Relaxed surfaces of YRhWO6 (Pna21)

Miller indices refer to the conventional cell with roughly a = 11.0 Å, b = 5.2 Å, c = 7.4 Å. A slab's termination, or an adsorbate's site, needn't be the most stable one. Unless it was free, the lattice is the bulk crystal's, which may come from another functional.

A (310) slab with H2O added as an adsorbate (H2O73Rh12W12Y12), relaxed in r2SCAN with the first 34 atoms held:
111
Lattice="7.3805 0 0 0 19.0508 0 0 0 24.296" pbc="T T F"
O 6.495 1.322 6.446
O 0.695 9.444 6.513
O 0.26 4.151 6.896
O 3.532 4.214 6.998
O 5.452 16.079 7.002
O 3.223 17.587 7.055
O 0.259 17.78 7.233
Y 5.646 3.239 7.349
O 2.029 6.413 7.348
O 3.855 14.003 7.372
O 7.15 13.848 7.546
O 1.681 1.032 7.605
Rh 7.336 15.819 7.562
O 5.536 5.477 7.731
Rh 0.066 5.964 7.677
W 3.777 15.946 7.654
W 7.248 0.361 7.772
O 5.661 10.11 7.826
Y 5.54 12.433 7.843
W 3.647 5.886 7.942
O 1.891 15.448 7.854
Rh 3.559 0.293 7.993
W 0.164 9.475 8.144
Y 1.772 3.211 8.216
Y 1.813 13.281 8.31
Rh 3.77 9.58 8.439
O 5.476 18.85 8.351
O 4.177 7.592 8.51
O 0.388 11.444 8.468
O 6.952 7.776 8.579
O 3.419 11.573 8.586
O 3.976 2.165 8.814
O 7.018 2.279 8.799
O 1.873 9.155 8.958
O 0.484 5.2 9.398
O 4.151 16.222 9.383
O 6.867 16.157 9.447
O 3.201 5.056 9.458
O 0.263 18.998 9.777
O 3.348 18.972 9.914
O 5.506 12.183 10.035
O 3.201 13.569 10.233
O 0.504 13.674 10.342
O 1.905 2.266 10.369
O 7.097 9.725 10.369
O 4.031 9.85 10.355
Rh 0.015 11.697 10.43
Y 5.52 17.954 10.369
Y 5.536 8.078 10.543
W 3.712 11.852 10.608
Rh 7.352 1.72 10.66
W 3.719 1.838 10.744
O 5.464 1.118 10.938
O 5.64 5.789 10.864
O 1.938 11.296 10.928
O 1.774 15.971 10.872
W 0.007 15.263 11.052
Rh 3.649 15.344 11.142
W 0.036 5.232 11.185
Y 1.843 9.009 11.257
O 4.208 3.423 11.449
Rh 3.716 5.395 11.368
O 0.346 7.235 11.444
O 3.41 7.363 11.429
O 5.585 14.807 11.438
Y 1.756 18.167 11.431
O 6.909 3.519 11.567
O 1.829 4.903 11.764
O 7.052 17.154 11.867
O 3.983 17.133 11.988
O 3.174 0.899 12.32
O 6.869 12.028 12.337
O 0.477 0.833 12.416
O 4.149 11.89 12.398
O 5.566 7.932 12.84
O 0.306 14.829 12.957
O 3.337 14.812 13.041
O 7.119 5.512 13.21
O 3.248 9.312 13.218
O 4.087 5.643 13.329
O 0.489 9.486 13.306
Rh 0.086 7.501 13.362
Y 5.538 3.81 13.495
O 1.875 17.16 13.537
W 3.855 7.616 13.65
Y 5.421 13.788 13.575
O 5.625 1.647 13.943
W 7.303 11.187 13.851
Rh 7.353 16.634 13.866
W 3.712 16.759 13.899
Y 1.862 4.645 13.955
O 1.972 6.968 13.972
Rh 3.701 11.149 14.12
O 1.8 11.664 14.078
W 0.12 1.11 14.151
Rh 3.69 1.29 14.201
O 5.422 15.994 14.167
O 3.491 3.244 14.279
O 0.206 3.079 14.43
O 5.667 10.66 14.401
O 4.077 18.394 14.393
Y 1.841 13.919 14.529
O 6.988 18.519 14.708
O 1.814 0.99 14.766
O 7.143 12.816 14.832
O 3.883 12.947 14.926
O 4.382 7.645 15.282
O 3.069 15.816 15.5
O 0.525 15.707 15.596
H 2.236 16.181 15.87
H 7.135 15.646 16.17

A (310) slab with H2O added as an adsorbate (H2O73Rh12W12Y12), relaxed in r2SCAN with the first 34 atoms held:
111
Lattice="7.3805 0 0 0 19.0508 0 0 0 24.296" pbc="T T F"
O 6.495 1.322 6.446
O 0.695 9.444 6.513
O 0.26 4.151 6.896
O 3.532 4.214 6.998
O 5.452 16.079 7.002
O 3.223 17.587 7.055
O 0.259 17.78 7.233
Y 5.646 3.239 7.349
O 2.029 6.413 7.348
O 3.855 14.003 7.372
O 7.15 13.848 7.546
O 1.681 1.032 7.605
Rh 7.336 15.819 7.562
O 5.536 5.477 7.731
Rh 0.066 5.964 7.677
W 3.777 15.946 7.654
W 7.248 0.361 7.772
O 5.661 10.11 7.826
Y 5.54 12.433 7.843
W 3.647 5.886 7.942
O 1.891 15.448 7.854
Rh 3.559 0.293 7.993
W 0.164 9.475 8.144
Y 1.772 3.211 8.216
Y 1.813 13.281 8.31
Rh 3.77 9.58 8.439
O 5.476 18.85 8.351
O 4.177 7.592 8.51
O 0.388 11.444 8.468
O 6.952 7.776 8.579
O 3.419 11.573 8.586
O 3.976 2.165 8.814
O 7.018 2.279 8.799
O 1.873 9.155 8.958
O 0.48 5.199 9.398
O 4.151 16.232 9.38
O 3.198 5.056 9.457
O 6.867 16.149 9.455
O 0.251 18.998 9.775
O 3.353 18.977 9.911
O 5.515 12.179 10.033
O 3.214 13.567 10.23
O 1.901 2.265 10.367
O 7.098 9.723 10.366
O 4.034 9.849 10.354
Rh 0.022 11.694 10.431
O 0.512 13.664 10.366
Y 5.492 17.95 10.387
Y 5.537 8.078 10.539
W 3.721 11.854 10.61
Rh 7.346 1.719 10.658
W 3.714 1.837 10.747
O 5.459 1.118 10.941
O 5.636 5.788 10.861
O 1.946 11.297 10.934
O 1.776 15.961 10.863
W 0.018 15.265 11.055
Rh 3.658 15.358 11.142
W 0.03 5.23 11.183
Y 1.845 9.008 11.252
O 4.207 3.427 11.442
Rh 3.711 5.395 11.363
O 0.346 7.232 11.442
O 3.409 7.363 11.427
O 5.593 14.806 11.447
Y 1.773 18.169 11.413
O 6.905 3.517 11.569
O 1.824 4.903 11.762
O 7.035 17.142 11.868
O 3.944 17.133 12.021
O 3.168 0.913 12.326
O 6.889 12.025 12.341
O 0.46 0.838 12.418
O 4.174 11.883 12.395
O 5.567 7.927 12.839
O 3.339 14.801 13.008
O 0.301 14.897 12.998
O 7.112 5.509 13.21
O 3.265 9.305 13.212
O 4.078 5.64 13.327
O 0.497 9.483 13.286
Rh 0.085 7.5 13.358
Y 5.506 3.806 13.48
O 1.805 17.266 13.457
W 3.859 7.609 13.649
Y 5.476 13.858 13.586
Rh 7.293 16.749 13.847
O 5.587 1.641 13.923
Y 1.853 4.654 13.949
W 7.338 11.188 13.851
O 1.973 6.972 13.971
W 3.603 16.722 14
W 0.091 1.145 14.14
Rh 3.758 11.116 14.115
O 1.85 11.605 14.056
Rh 3.653 1.272 14.22
O 5.375 16.041 14.187
O 3.464 3.238 14.258
O 0.169 3.08 14.432
O 5.72 10.656 14.44
Y 1.953 13.832 14.439
O 3.981 18.361 14.517
O 1.771 1.003 14.792
O 7.226 12.842 14.809
O 6.92 18.575 14.783
O 3.95 12.926 14.903
O 4.386 7.643 15.281
O 2.818 15.779 15.371
O 0.366 16.321 15.842
H 1.368 16.305 15.859
H 0.087 17.175 16.211

A (310) slab with H2O added as an adsorbate (H2O73Rh12W12Y12), relaxed in r2SCAN with the first 34 atoms held:
111
Lattice="7.3805 0 0 0 19.0508 0 0 0 24.296" pbc="T T F"
O 6.495 1.322 6.446
O 0.695 9.444 6.513
O 0.26 4.151 6.896
O 3.532 4.214 6.998
O 5.452 16.079 7.002
O 3.223 17.587 7.055
O 0.259 17.78 7.233
Y 5.646 3.239 7.349
O 2.029 6.413 7.348
O 3.855 14.003 7.372
O 7.15 13.848 7.546
O 1.681 1.032 7.605
Rh 7.336 15.819 7.562
O 5.536 5.477 7.731
Rh 0.066 5.964 7.677
W 3.777 15.946 7.654
W 7.248 0.361 7.772
O 5.661 10.11 7.826
Y 5.54 12.433 7.843
W 3.647 5.886 7.942
O 1.891 15.448 7.854
Rh 3.559 0.293 7.993
W 0.164 9.475 8.144
Y 1.772 3.211 8.216
Y 1.813 13.281 8.31
Rh 3.77 9.58 8.439
O 5.476 18.85 8.351
O 4.177 7.592 8.51
O 0.388 11.444 8.468
O 6.952 7.776 8.579
O 3.419 11.573 8.586
O 3.976 2.165 8.814
O 7.018 2.279 8.799
O 1.873 9.155 8.958
O 0.477 5.203 9.399
O 4.149 16.238 9.379
O 3.202 5.06 9.463
O 6.865 16.163 9.466
O 0.25 18.995 9.781
O 3.36 18.98 9.91
O 5.514 12.179 10.021
O 3.213 13.574 10.222
O 1.903 2.262 10.366
O 7.093 9.718 10.367
O 4.033 9.852 10.356
Rh 0.019 11.688 10.431
O 0.517 13.649 10.359
Y 5.483 17.948 10.387
Y 5.535 8.085 10.533
W 3.724 11.866 10.626
Rh 7.347 1.717 10.657
W 3.717 1.841 10.748
O 5.461 1.119 10.943
O 5.634 5.794 10.866
O 1.945 11.299 10.935
O 1.771 15.963 10.853
W 0.027 15.238 11.046
Rh 3.658 15.364 11.138
W 0.029 5.232 11.185
Y 1.837 9.023 11.24
O 4.21 3.432 11.44
Rh 3.713 5.398 11.37
O 0.343 7.234 11.441
O 3.407 7.365 11.444
O 5.594 14.823 11.427
Y 1.794 18.175 11.411
O 6.904 3.519 11.564
O 1.824 4.903 11.763
O 7.052 17.156 11.889
O 3.943 17.14 12.018
O 3.172 0.924 12.33
O 6.884 12.024 12.343
O 0.461 0.844 12.417
O 4.157 11.928 12.391
O 5.563 7.927 12.857
O 3.335 14.801 12.998
O 0.288 14.915 12.981
O 7.11 5.509 13.211
O 3.259 9.305 13.172
O 4.081 5.653 13.345
O 0.498 9.484 13.276
Rh 0.087 7.504 13.355
O 1.789 17.277 13.448
Y 5.506 3.797 13.48
W 3.846 7.622 13.626
Y 5.462 13.85 13.571
Rh 7.253 16.781 13.803
O 5.584 1.634 13.941
Y 1.847 4.64 13.945
W 7.364 11.199 13.853
O 1.97 6.972 13.956
O 1.863 11.593 14.032
W 3.564 16.716 14.024
W 0.089 1.131 14.141
Rh 3.648 1.261 14.232
O 3.463 3.236 14.249
Rh 3.773 11.086 14.16
O 5.375 16.042 14.19
O 0.166 3.079 14.424
Y 1.981 13.825 14.443
O 5.762 10.653 14.483
O 3.954 18.351 14.563
O 6.918 18.545 14.741
O 1.764 1.004 14.795
O 7.243 12.867 14.8
O 3.971 12.92 14.93
O 4.302 7.777 15.301
O 2.812 15.753 15.35
H 3.839 9.307 15.924
O 3.485 10.233 16.02
H 4.119 10.712 16.57

A (310) slab with H2O added as an adsorbate (H2O73Rh12W12Y12), relaxed in r2SCAN with the first 34 atoms held:
111
Lattice="7.3805 0 0 0 19.0508 0 0 0 24.296" pbc="T T F"
O 6.495 1.322 6.446
O 0.695 9.444 6.513
O 0.26 4.151 6.896
O 3.532 4.214 6.998
O 5.452 16.079 7.002
O 3.223 17.587 7.055
O 0.259 17.78 7.233
Y 5.646 3.239 7.349
O 2.029 6.413 7.348
O 3.855 14.003 7.372
O 7.15 13.848 7.546
O 1.681 1.032 7.605
Rh 7.336 15.819 7.562
O 5.536 5.477 7.731
Rh 0.066 5.964 7.677
W 3.777 15.946 7.654
W 7.248 0.361 7.772
O 5.661 10.11 7.826
Y 5.54 12.433 7.843
W 3.647 5.886 7.942
O 1.891 15.448 7.854
Rh 3.559 0.293 7.993
W 0.164 9.475 8.144
Y 1.772 3.211 8.216
Y 1.813 13.281 8.31
Rh 3.77 9.58 8.439
O 5.476 18.85 8.351
O 4.177 7.592 8.51
O 0.388 11.444 8.468
O 6.952 7.776 8.579
O 3.419 11.573 8.586
O 3.976 2.165 8.814
O 7.018 2.279 8.799
O 1.873 9.155 8.958
O 0.489 5.18 9.392
O 4.151 16.237 9.378
O 3.199 5.06 9.459
O 6.863 16.163 9.465
O 0.247 18.999 9.782
O 3.361 18.978 9.908
O 5.513 12.179 10.032
O 3.212 13.562 10.231
O 1.903 2.26 10.368
O 7.097 9.721 10.372
O 4.035 9.846 10.354
Rh 0.019 11.688 10.43
O 0.517 13.652 10.356
Y 5.482 17.959 10.387
Y 5.551 8.071 10.546
W 3.717 11.848 10.609
Rh 7.347 1.728 10.66
W 3.717 1.845 10.748
O 5.461 1.124 10.945
O 5.638 5.794 10.861
O 1.942 11.29 10.937
O 1.771 15.965 10.853
W 0.027 15.244 11.042
Rh 3.656 15.365 11.136
W 0.046 5.26 11.18
Y 1.823 8.996 11.251
O 4.212 3.435 11.432
Rh 3.717 5.395 11.366
O 0.37 7.22 11.422
O 5.593 14.823 11.427
Y 1.79 18.188 11.406
O 3.417 7.366 11.46
O 6.914 3.535 11.567
O 1.833 4.891 11.773
O 7.05 17.156 11.886
O 3.941 17.139 12.015
O 3.174 0.921 12.328
O 6.882 12.025 12.336
O 0.461 0.85 12.417
O 4.174 11.885 12.395
O 5.555 7.925 12.844
O 3.33 14.804 12.995
O 0.286 14.92 12.981
O 7.108 5.504 13.218
O 3.251 9.31 13.211
O 4.086 5.638 13.328
O 0.478 9.492 13.325
Rh 0.055 7.492 13.399
O 1.787 17.286 13.444
Y 5.516 3.803 13.47
W 3.822 7.607 13.626
Y 5.462 13.882 13.575
Rh 7.251 16.794 13.803
O 5.585 1.635 13.938
O 1.995 6.977 13.95
W 7.337 11.207 13.853
Y 1.84 4.644 13.955
W 3.559 16.729 14.021
W 0.089 1.137 14.142
Rh 3.759 11.128 14.12
O 1.846 11.615 14.065
Rh 3.648 1.268 14.229
O 3.46 3.236 14.241
O 5.372 16.055 14.19
O 0.168 3.073 14.432
Y 1.954 13.856 14.44
O 5.726 10.67 14.476
O 3.954 18.357 14.563
O 6.916 18.546 14.747
O 1.766 1.002 14.79
O 7.222 12.878 14.8
O 3.95 12.934 14.903
O 4.414 7.649 15.274
O 2.808 15.764 15.347
O 6.965 7.571 15.424
H 5.956 7.665 15.475
H 7.339 8.365 15.821

A (310) slab with NH3 added as an adsorbate (H3NO72Rh12W12Y12), relaxed in r2SCAN with the first 34 atoms held:
112
Lattice="7.3805 0 0 0 19.0508 0 0 0 24.296" pbc="T T F"
O 6.495 1.322 6.446
O 0.695 9.444 6.513
O 0.26 4.151 6.896
O 3.532 4.214 6.998
O 5.452 16.079 7.002
O 3.223 17.587 7.055
O 0.259 17.78 7.233
Y 5.646 3.239 7.349
O 2.029 6.413 7.348
O 3.855 14.003 7.372
O 7.15 13.848 7.546
O 1.681 1.032 7.605
Rh 7.336 15.819 7.562
O 5.536 5.477 7.731
Rh 0.066 5.964 7.677
W 3.777 15.946 7.654
W 7.248 0.361 7.772
O 5.661 10.11 7.826
Y 5.54 12.433 7.843
W 3.647 5.886 7.942
O 1.891 15.448 7.854
Rh 3.559 0.293 7.993
W 0.164 9.475 8.144
Y 1.772 3.211 8.216
Y 1.813 13.281 8.31
Rh 3.77 9.58 8.439
O 5.476 18.85 8.351
O 4.177 7.592 8.51
O 0.388 11.444 8.468
O 6.952 7.776 8.579
O 3.419 11.573 8.586
O 3.976 2.165 8.814
O 7.018 2.279 8.799
O 1.873 9.155 8.958
O 0.487 5.159 9.386
O 4.154 16.237 9.377
O 3.198 5.059 9.458
O 6.868 16.165 9.465
O 0.248 19.001 9.783
O 3.364 18.976 9.908
O 5.513 12.18 10.032
O 3.214 13.561 10.235
O 1.905 2.257 10.369
O 7.095 9.721 10.369
O 4.037 9.844 10.353
Rh 0.019 11.687 10.43
O 0.52 13.652 10.356
Y 5.486 17.96 10.387
Y 5.549 8.07 10.552
W 3.718 11.845 10.61
Rh 7.349 1.732 10.661
W 3.719 1.844 10.747
O 5.463 1.124 10.945
O 5.633 5.793 10.866
O 1.943 11.288 10.938
O 1.776 15.967 10.852
W 0.034 15.246 11.041
Rh 3.662 15.365 11.135
W 0.047 5.274 11.173
Y 1.829 8.986 11.247
O 4.212 3.434 11.43
Rh 3.716 5.396 11.363
O 0.369 7.206 11.388
O 5.598 14.824 11.426
Y 1.793 18.191 11.406
O 3.413 7.363 11.45
O 6.917 3.541 11.572
O 1.831 4.886 11.757
O 7.056 17.158 11.886
O 3.946 17.138 12.016
O 3.179 0.919 12.328
O 6.879 12.033 12.337
O 0.466 0.854 12.419
O 4.181 11.872 12.396
O 5.553 7.938 12.866
O 3.339 14.801 12.994
O 0.292 14.924 12.98
O 7.111 5.51 13.236
O 3.247 9.302 13.222
O 4.089 5.638 13.327
O 0.484 9.509 13.284
Rh 0.067 7.514 13.401
O 1.794 17.287 13.444
Y 5.527 3.802 13.456
W 3.834 7.602 13.647
Y 5.471 13.887 13.57
W 7.355 11.215 13.848
Rh 7.258 16.797 13.803
O 5.596 1.634 13.94
Y 1.853 4.634 13.927
O 1.982 6.954 13.96
W 3.565 16.73 14.019
W 0.099 1.139 14.146
Rh 3.776 11.116 14.125
O 1.861 11.61 14.074
Rh 3.66 1.266 14.229
O 3.476 3.233 14.241
O 5.379 16.057 14.19
O 0.175 3.074 14.445
Y 1.972 13.856 14.439
O 5.762 10.646 14.512
O 3.963 18.355 14.566
O 1.778 1.003 14.79
O 7.235 12.881 14.796
O 6.928 18.548 14.753
O 3.969 12.93 14.9
O 4.326 7.631 15.306
O 2.816 15.763 15.347
N 7.05 7.825 15.381
H 6.547 8.711 15.444
H 6.409 7.14 15.773
H 0.533 7.869 15.913

A (310) slab with NH3 added as an adsorbate (H3NO72Rh12W12Y12), relaxed in r2SCAN with the first 34 atoms held:
112
Lattice="7.3805 0 0 0 19.0508 0 0 0 24.296" pbc="T T F"
O 6.495 1.322 6.446
O 0.695 9.444 6.513
O 0.26 4.151 6.896
O 3.532 4.214 6.998
O 5.452 16.079 7.002
O 3.223 17.587 7.055
O 0.259 17.78 7.233
Y 5.646 3.239 7.349
O 2.029 6.413 7.348
O 3.855 14.003 7.372
O 7.15 13.848 7.546
O 1.681 1.032 7.605
Rh 7.336 15.819 7.562
O 5.536 5.477 7.731
Rh 0.066 5.964 7.677
W 3.777 15.946 7.654
W 7.248 0.361 7.772
O 5.661 10.11 7.826
Y 5.54 12.433 7.843
W 3.647 5.886 7.942
O 1.891 15.448 7.854
Rh 3.559 0.293 7.993
W 0.164 9.475 8.144
Y 1.772 3.211 8.216
Y 1.813 13.281 8.31
Rh 3.77 9.58 8.439
O 5.476 18.85 8.351
O 4.177 7.592 8.51
O 0.388 11.444 8.468
O 6.952 7.776 8.579
O 3.419 11.573 8.586
O 3.976 2.165 8.814
O 7.018 2.279 8.799
O 1.873 9.155 8.958
O 0.477 5.2 9.398
O 4.155 16.24 9.377
O 3.196 5.056 9.457
O 6.872 16.153 9.452
O 0.255 19 9.776
O 3.35 18.976 9.914
O 5.516 12.177 10.035
O 3.219 13.566 10.226
O 1.901 2.265 10.367
O 7.099 9.724 10.367
O 4.033 9.847 10.354
Rh 0.024 11.697 10.433
O 0.516 13.669 10.366
Y 5.499 17.949 10.392
Y 5.536 8.078 10.538
W 3.722 11.854 10.606
Rh 7.347 1.72 10.655
W 3.712 1.831 10.747
O 5.46 1.12 10.941
O 5.632 5.789 10.86
O 1.947 11.298 10.936
O 1.785 15.962 10.863
W 0.023 15.275 11.055
Rh 3.666 15.363 11.132
W 0.026 5.229 11.183
Y 1.843 9.008 11.251
O 4.203 3.424 11.44
Rh 3.708 5.392 11.363
O 0.342 7.233 11.441
O 3.406 7.361 11.432
O 5.596 14.807 11.431
Y 1.773 18.16 11.43
O 6.901 3.518 11.566
O 1.821 4.903 11.76
O 7.048 17.139 11.86
O 3.946 17.128 12.032
O 3.169 0.911 12.332
O 6.895 12.025 12.348
O 0.466 0.848 12.415
O 4.179 11.88 12.395
O 5.563 7.926 12.838
O 3.346 14.787 12.985
O 0.294 14.884 12.999
O 7.106 5.51 13.208
O 3.26 9.302 13.21
O 4.072 5.635 13.328
O 0.489 9.485 13.29
Rh 0.079 7.5 13.357
Y 5.494 3.805 13.475
Y 5.473 13.842 13.546
O 1.801 17.241 13.486
W 3.853 7.605 13.647
O 5.575 1.65 13.942
Y 1.848 4.651 13.945
W 7.343 11.189 13.86
Rh 7.273 16.724 13.879
O 1.968 6.971 13.972
W 3.586 16.707 14.019
W 0.085 1.148 14.134
Rh 3.765 11.109 14.115
O 1.854 11.592 14.058
Rh 3.643 1.258 14.233
O 5.373 16.008 14.199
O 3.45 3.227 14.253
O 0.166 3.085 14.42
Y 1.974 13.823 14.396
O 5.724 10.66 14.451
O 3.973 18.339 14.565
O 6.883 18.579 14.73
O 1.755 0.984 14.808
O 7.233 12.854 14.822
O 3.965 12.919 14.897
O 4.382 7.638 15.28
O 2.864 15.716 15.367
N 0.195 16.334 15.879
H 1.2 16.274 16.078
H 7.081 15.526 16.245
H 7.191 17.172 16.309

A (310) slab with NH3 added as an adsorbate (H3NO72Rh12W12Y12), relaxed in r2SCAN with the first 34 atoms held:
112
Lattice="7.3805 0 0 0 19.0508 0 0 0 24.296" pbc="T T F"
O 6.495 1.322 6.446
O 0.695 9.444 6.513
O 0.26 4.151 6.896
O 3.532 4.214 6.998
O 5.452 16.079 7.002
O 3.223 17.587 7.055
O 0.259 17.78 7.233
Y 5.646 3.239 7.349
O 2.029 6.413 7.348
O 3.855 14.003 7.372
O 7.15 13.848 7.546
O 1.681 1.032 7.605
Rh 7.336 15.819 7.562
O 5.536 5.477 7.731
Rh 0.066 5.964 7.677
W 3.777 15.946 7.654
W 7.248 0.361 7.772
O 5.661 10.11 7.826
Y 5.54 12.433 7.843
W 3.647 5.886 7.942
O 1.891 15.448 7.854
Rh 3.559 0.293 7.993
W 0.164 9.475 8.144
Y 1.772 3.211 8.216
Y 1.813 13.281 8.31
Rh 3.77 9.58 8.439
O 5.476 18.85 8.351
O 4.177 7.592 8.51
O 0.388 11.444 8.468
O 6.952 7.776 8.579
O 3.419 11.573 8.586
O 3.976 2.165 8.814
O 7.018 2.279 8.799
O 1.873 9.155 8.958
O 0.475 5.206 9.399
O 4.151 16.243 9.379
O 3.197 5.059 9.457
O 6.862 16.164 9.463
O 0.249 18.995 9.784
O 3.356 18.984 9.903
O 5.513 12.184 10.034
O 3.212 13.57 10.228
O 1.897 2.286 10.349
O 7.095 9.723 10.366
O 4.034 9.854 10.353
Rh 0.019 11.69 10.432
O 0.516 13.657 10.362
Y 5.476 17.971 10.387
Y 5.532 8.077 10.536
W 3.718 11.856 10.607
Rh 7.346 1.721 10.659
W 3.698 1.837 10.781
O 5.631 5.792 10.859
O 1.943 11.298 10.936
O 1.767 15.973 10.855
O 5.46 1.127 10.954
W 0.025 15.252 11.038
Rh 3.654 15.371 11.135
W 0.024 5.231 11.183
Y 1.842 9.008 11.252
Rh 3.708 5.402 11.359
O 0.339 7.238 11.442
O 3.405 7.373 11.433
O 5.59 14.827 11.427
Y 1.792 18.201 11.407
O 4.197 3.434 11.476
O 6.902 3.518 11.564
O 1.822 4.909 11.754
O 7.046 17.164 11.888
O 3.933 17.142 12.027
O 3.162 0.943 12.309
O 6.884 12.03 12.34
O 0.463 0.859 12.436
O 4.169 11.887 12.397
O 5.56 7.93 12.84
O 3.321 14.803 12.991
O 0.277 14.929 12.985
O 7.105 5.509 13.209
O 3.255 9.307 13.223
O 4.075 5.639 13.324
O 0.479 9.491 13.284
Rh 0.076 7.501 13.357
Y 5.488 3.799 13.471
O 1.774 17.288 13.45
W 3.853 7.608 13.649
Y 5.458 13.871 13.567
Rh 7.235 16.795 13.804
Y 1.866 4.652 13.93
W 7.332 11.194 13.853
O 5.583 1.641 14.019
O 1.967 6.97 13.974
W 3.54 16.715 14.022
Rh 3.753 11.12 14.119
O 1.84 11.601 14.071
W 0.089 1.144 14.156
O 5.359 16.047 14.197
O 3.478 3.262 14.345
Rh 3.647 1.261 14.382
O 0.181 3.082 14.416
Y 1.947 13.838 14.427
O 5.716 10.669 14.455
O 3.932 18.331 14.609
O 7.216 12.87 14.798
O 6.893 18.553 14.763
O 1.727 0.988 14.905
O 3.946 12.936 14.897
O 4.384 7.631 15.283
O 2.786 15.747 15.347
N 4.033 1.371 16.344
H 4.839 0.785 16.545
H 4.194 2.331 16.636
H 3.213 1.001 16.819

A (310) slab with NH3 added as an adsorbate (H3NO72Rh12W12Y12), relaxed in r2SCAN with the first 34 atoms held:
112
Lattice="7.3805 0 0 0 19.0508 0 0 0 24.296" pbc="T T F"
O 6.495 1.322 6.446
O 0.695 9.444 6.513
O 0.26 4.151 6.896
O 3.532 4.214 6.998
O 5.452 16.079 7.002
O 3.223 17.587 7.055
O 0.259 17.78 7.233
Y 5.646 3.239 7.349
O 2.029 6.413 7.348
O 3.855 14.003 7.372
O 7.15 13.848 7.546
O 1.681 1.032 7.605
Rh 7.336 15.819 7.562
O 5.536 5.477 7.731
Rh 0.066 5.964 7.677
W 3.777 15.946 7.654
W 7.248 0.361 7.772
O 5.661 10.11 7.826
Y 5.54 12.433 7.843
W 3.647 5.886 7.942
O 1.891 15.448 7.854
Rh 3.559 0.293 7.993
W 0.164 9.475 8.144
Y 1.772 3.211 8.216
Y 1.813 13.281 8.31
Rh 3.77 9.58 8.439
O 5.476 18.85 8.351
O 4.177 7.592 8.51
O 0.388 11.444 8.468
O 6.952 7.776 8.579
O 3.419 11.573 8.586
O 3.976 2.165 8.814
O 7.018 2.279 8.799
O 1.873 9.155 8.958
O 0.477 5.202 9.398
O 4.148 16.24 9.379
O 3.198 5.058 9.46
O 6.862 16.165 9.464
O 0.249 18.995 9.781
O 3.359 18.98 9.91
O 5.517 12.175 10.019
O 3.213 13.573 10.222
O 1.902 2.262 10.366
O 7.098 9.717 10.371
O 4.031 9.852 10.359
Rh 0.023 11.687 10.432
O 0.515 13.649 10.359
Y 5.48 17.95 10.386
Y 5.536 8.086 10.534
W 3.728 11.868 10.634
Rh 7.346 1.718 10.657
W 3.716 1.841 10.748
O 5.46 1.12 10.944
O 5.634 5.795 10.865
O 1.766 15.965 10.85
O 1.948 11.299 10.951
W 0.022 15.239 11.042
Rh 3.653 15.366 11.135
W 0.029 5.233 11.183
Y 1.845 9.023 11.246
O 4.21 3.432 11.437
Rh 3.712 5.397 11.366
O 0.348 7.233 11.442
O 5.589 14.825 11.424
Y 1.79 18.177 11.409
O 3.409 7.366 11.453
O 6.905 3.52 11.564
O 1.824 4.902 11.76
O 7.047 17.157 11.888
O 3.937 17.141 12.018
O 3.171 0.925 12.33
O 6.899 12.019 12.345
O 0.46 0.845 12.418
O 4.166 11.939 12.389
O 5.571 7.929 12.852
O 3.326 14.803 12.993
O 0.281 14.918 12.978
O 7.111 5.509 13.212
O 3.264 9.297 13.228
O 4.08 5.639 13.333
O 0.498 9.487 13.286
Rh 0.092 7.499 13.358
O 1.782 17.28 13.446
Y 5.506 3.796 13.478
W 3.862 7.607 13.64
Y 5.449 13.848 13.568
Rh 7.246 16.783 13.801
O 5.582 1.632 13.941
Y 1.849 4.638 13.943
W 7.354 11.195 13.861
O 1.972 6.965 13.98
W 3.558 16.717 14.022
W 0.087 1.131 14.142
O 1.848 11.578 14.137
Rh 3.646 1.26 14.233
Rh 3.77 11.087 14.213
O 5.367 16.042 14.188
O 3.465 3.233 14.254
O 0.164 3.078 14.426
Y 1.967 13.837 14.429
O 5.763 10.649 14.507
O 3.949 18.349 14.564
O 6.915 18.545 14.744
O 1.762 1.003 14.798
O 7.222 12.877 14.794
O 3.957 12.943 14.946
O 4.359 7.667 15.302
O 2.799 15.754 15.345
H 3.9 9.37 16.083
N 3.507 10.319 16.063
H 2.528 10.286 16.326
H 4.004 10.926 16.707
